Relaxed surfaces of CuTa2Te4 (P21/m)

Miller indices refer to the conventional cell with roughly a = 13.2 Å, b = 3.6 Å, c = 7.2 Å, beta = 108.5°. A slab's termination, or an adsorbate's site, needn't be the most stable one. Unless it was free, the lattice is the bulk crystal's, which may come from another functional.

A (001) slab with Ta4Te8 beyond the crystal's formula (2 Cu, 8 Ta and 16 Te atoms), relaxed in PBEsol:
26
Lattice="3.5797 0 0 0 13.2558 0 0 0 25.9543" pbc="T T F"
Te 0.895 0.655 7.412
Te 0.895 7.184 7.526
Te 2.685 4.024 8.12
Te 2.685 10.619 8.059
Ta 2.685 13.186 9.402
Ta 0.895 2.369 9.584
Ta 2.685 6.576 9.554
Ta 0.895 9.038 9.58
Te 0.895 4.889 11.003
Te 0.895 11.605 10.965
Te 2.685 1.611 11.557
Te 2.685 8.476 11.588
Cu 2.685 6.063 12.448
Cu 0.895 11.821 13.507
Te 0.895 3.018 14.398
Te 0.895 9.409 14.366
Te 2.685 6.279 14.989
Te 2.685 12.995 14.951
Ta 2.685 2.26 16.37
Ta 2.685 8.846 16.374
Ta 0.895 11.308 16.4
Ta 0.895 4.698 16.553
Te 0.895 0.605 17.835
Te 0.895 7.266 17.896
Te 2.685 10.701 18.428
Te 2.685 3.974 18.543

A (001) slab with Ta4Te8 beyond the crystal's formula (6 Cu, 16 Ta and 32 Te atoms), relaxed in PBEsol:
54
Lattice="7.1593 0 0 0 13.2558 0 0 0 27.6658" pbc="T T F"
Cu 0.895 9.479 7.781
Te 0.896 0.656 8.261
Te 4.473 0.696 8.276
Te 0.895 7.038 8.324
Te 4.474 7.197 8.358
Te 2.763 10.672 8.884
Te 6.185 10.672 8.882
Te 2.694 4.02 8.976
Te 6.255 4.019 8.974
Ta 2.679 13.208 10.265
Ta 6.27 13.208 10.262
Ta 0.894 2.362 10.447
Ta 2.708 6.582 10.405
Ta 6.242 6.583 10.405
Ta 0.894 9.002 10.433
Ta 4.475 9.017 10.433
Ta 4.475 2.376 10.465
Te 0.893 4.895 11.844
Te 0.893 11.59 11.797
Te 4.476 11.608 11.813
Te 4.477 4.898 11.888
Te 2.681 1.619 12.429
Te 6.268 1.615 12.429
Te 2.683 8.48 12.443
Te 6.267 8.478 12.444
Cu 2.663 6.07 13.306
Cu 6.286 6.073 13.318
Cu 0.874 11.811 14.347
Cu 4.496 11.814 14.36
Te 0.891 3.014 15.237
Te 4.478 3.01 15.237
Te 0.893 9.407 15.222
Te 4.477 9.404 15.222
Te 2.682 12.987 15.778
Te 6.267 12.99 15.822
Te 2.683 6.276 15.853
Te 6.267 6.295 15.869
Ta 2.684 2.252 17.2
Ta 6.265 2.267 17.219
Ta 2.684 8.868 17.233
Ta 6.265 8.882 17.233
Ta 0.918 11.302 17.261
Ta 4.452 11.302 17.261
Ta 0.89 4.676 17.403
Ta 4.48 4.676 17.401
Te 0.904 0.61 18.692
Te 4.466 0.609 18.69
Te 0.974 7.213 18.784
Te 4.396 7.213 18.781
Te 2.685 10.688 19.308
Te 6.264 10.846 19.342
Te 2.686 3.932 19.39
Te 6.264 3.973 19.405
Cu 6.264 8.406 19.884

A (001) slab with Te2 beyond the crystal's formula (8 Cu, 16 Ta and 34 Te atoms), relaxed in PBEsol:
58
Lattice="7.1593 0 0 0 13.2558 0 0 0 32.7733" pbc="T T F"
Te 2.685 12.787 8.622
Cu 0.992 11.818 10.146
Cu 4.378 11.818 10.145
Te 0.901 2.999 10.805
Te 4.467 3.002 10.805
Te 0.88 9.373 10.879
Te 4.489 9.372 10.877
Te 6.264 12.966 11.42
Te 2.685 6.323 11.515
Te 6.263 6.324 11.519
Te 2.685 13.034 11.651
Ta 2.686 2.327 12.821
Ta 6.263 2.277 12.793
Ta 2.685 8.888 12.945
Ta 0.893 4.681 13.01
Ta 4.476 4.681 13.013
Ta 6.263 8.886 12.965
Ta 0.863 11.283 12.964
Ta 4.506 11.283 12.962
Te 0.886 0.667 14.341
Te 4.482 0.665 14.344
Te 0.898 7.209 14.423
Te 4.471 7.208 14.433
Te 6.266 3.921 14.978
Te 2.682 3.958 14.999
Te 2.686 10.791 14.976
Te 6.262 10.786 15.006
Cu 2.682 8.396 15.864
Cu 6.267 8.38 15.872
Cu 0.892 0.878 16.901
Cu 4.478 0.862 16.91
Te 0.893 5.337 17.795
Te 4.477 5.299 17.775
Te 0.897 11.727 17.767
Te 4.473 11.722 17.797
Te 2.688 2.05 18.341
Te 6.261 2.049 18.35
Te 2.677 8.592 18.429
Te 6.273 8.591 18.433
Ta 0.896 0.372 19.809
Ta 4.474 0.37 19.829
Ta 2.683 4.576 19.76
Ta 6.267 4.577 19.763
Ta 2.653 11.23 19.811
Ta 6.296 11.231 19.81
Ta 4.474 6.931 19.952
Ta 0.897 6.98 19.981
Te 4.475 9.479 21.122
Te 0.896 2.933 21.254
Te 4.474 2.935 21.258
Te 0.895 9.547 21.354
Te 2.671 13.141 21.896
Te 6.279 13.141 21.895
Te 2.692 6.256 21.969
Te 6.258 6.258 21.969
Cu 2.781 10.695 22.628
Cu 6.168 10.695 22.627
Te 4.475 9.727 24.152

A (001) slab (4 Cu, 8 Ta and 16 Te atoms), relaxed in PBEsol:
28
Lattice="3.5797 0 0 0 13.2558 0 0 0 29.7754" pbc="T T F"
Te 0.895 2.409 9.079
Cu 2.685 4.117 9.396
Te 0.895 9.573 9.441
Te 2.685 6.496 9.898
Te 2.685 12.852 9.975
Ta 2.685 2.211 11.269
Ta 0.895 4.682 11.346
Ta 2.685 8.922 11.465
Ta 0.895 11.336 11.558
Te 0.895 0.683 12.881
Te 0.895 7.175 12.869
Te 2.685 3.971 13.359
Te 2.685 10.757 13.55
Cu 2.685 8.32 14.35
Cu 0.895 0.937 15.425
Te 0.895 11.757 16.225
Te 0.895 5.287 16.416
Te 2.685 2.083 16.906
Te 2.685 8.575 16.895
Ta 2.685 11.177 18.218
Ta 0.895 0.336 18.31
Ta 2.685 4.575 18.429
Ta 0.895 7.047 18.507
Te 0.895 9.661 19.8
Te 0.895 2.761 19.878
Te 2.685 12.94 20.334
Cu 0.895 5.141 20.38
Te 2.685 6.848 20.697

A (001) slab with Te4 beyond the crystal's formula (8 Cu, 16 Ta and 36 Te atoms), relaxed in PBEsol:
60
Lattice="7.1593 0 0 0 13.2558 0 0 0 32.7733" pbc="T T F"
Te 0.463 13.097 8.059
Te 4.906 13.097 8.058
Cu 0.863 11.874 10.15
Cu 4.506 11.874 10.149
Te 0.892 2.966 10.796
Te 4.478 2.968 10.796
Te 0.898 9.407 10.865
Te 4.471 9.407 10.864
Te 2.685 6.318 11.498
Te 6.264 6.322 11.494
Te 2.684 12.986 11.541
Te 6.264 12.989 11.635
Ta 2.685 2.287 12.8
Ta 6.264 2.298 12.811
Ta 2.686 8.89 12.94
Ta 6.263 8.888 12.94
Ta 0.898 4.678 12.989
Ta 4.472 4.679 12.99
Ta 0.907 11.287 12.968
Ta 4.462 11.287 12.967
Te 0.9 0.679 14.375
Te 4.469 0.679 14.376
Te 0.895 7.203 14.396
Te 4.474 7.204 14.402
Te 2.684 3.942 14.972
Te 6.265 3.952 14.977
Te 2.686 10.769 14.997
Te 6.263 10.774 14.986
Cu 2.679 8.362 15.847
Cu 6.269 8.37 15.843
Cu 0.9 0.895 16.926
Cu 4.47 0.888 16.93
Te 0.896 5.315 17.801
Te 4.474 5.306 17.796
Te 0.894 11.743 17.776
Te 4.476 11.739 17.787
Te 2.684 2.055 18.377
Te 6.265 2.054 18.371
Te 2.68 8.578 18.398
Te 6.27 8.578 18.397
Ta 0.894 0.368 19.833
Ta 4.476 0.369 19.833
Ta 2.682 4.58 19.785
Ta 6.267 4.579 19.783
Ta 2.672 11.226 19.805
Ta 6.277 11.226 19.806
Ta 0.895 6.97 19.974
Ta 4.475 6.96 19.962
Te 4.475 9.524 21.139
Te 0.895 9.527 21.232
Te 0.894 2.939 21.275
Te 4.475 2.935 21.279
Te 2.682 13.107 21.908
Te 6.268 13.106 21.908
Te 2.688 6.29 21.978
Te 6.261 6.289 21.977
Cu 2.717 10.64 22.624
Cu 6.232 10.639 22.624
Te 3.117 9.419 24.716
Te 5.833 9.419 24.716

A (001) slab with Ta4Te10 beyond the crystal's formula (6 Cu, 16 Ta and 34 Te atoms), relaxed in PBEsol:
56
Lattice="7.1593 0 0 0 13.2558 0 0 0 32.7733" pbc="T T F"
Te 2.616 12.704 8.822
Cu 4.459 11.841 10.175
Te 0.896 3.002 10.811
Te 4.467 2.974 10.792
Te 4.506 9.388 10.892
Te 0.905 9.53 10.909
Te 6.33 12.944 11.431
Te 2.684 6.341 11.503
Te 6.278 6.342 11.52
Te 2.605 13.007 11.593
Ta 2.691 2.311 12.815
Ta 6.244 2.26 12.782
Ta 2.678 8.89 12.938
Ta 0.914 4.694 13.002
Ta 4.46 4.686 12.985
Ta 6.291 8.894 12.97
Ta 0.848 11.311 13.009
Ta 4.534 11.31 12.973
Te 4.475 0.657 14.343
Te 0.886 0.678 14.351
Te 0.911 7.21 14.435
Te 4.478 7.205 14.404
Te 6.266 3.932 14.95
Te 2.688 3.958 14.987
Te 2.703 10.782 14.974
Te 6.256 10.775 15.034
Cu 2.714 8.389 15.871
Cu 6.256 8.357 15.871
Cu 0.903 0.9 16.902
Cu 4.445 0.868 16.902
Te 0.903 11.738 17.74
Te 0.894 5.326 17.824
Te 4.471 5.3 17.786
Te 4.456 11.731 17.8
Te 6.248 2.048 18.338
Te 2.682 2.053 18.369
Te 2.684 8.601 18.431
Te 6.273 8.58 18.422
Ta 0.868 0.363 19.803
Ta 4.482 0.367 19.835
Ta 2.699 4.571 19.789
Ta 6.245 4.563 19.772
Ta 2.626 11.203 19.8
Ta 6.311 11.202 19.764
Ta 4.468 6.947 19.958
Ta 0.915 6.998 19.992
Te 4.554 9.506 21.18
Te 0.881 2.915 21.253
Te 4.476 2.916 21.27
Te 0.829 9.569 21.343
Te 6.254 12.983 21.864
Te 2.653 13.125 21.882
Te 2.692 6.283 21.982
Te 6.263 6.255 21.962
Cu 2.7 10.672 22.599
Te 4.543 9.81 23.952
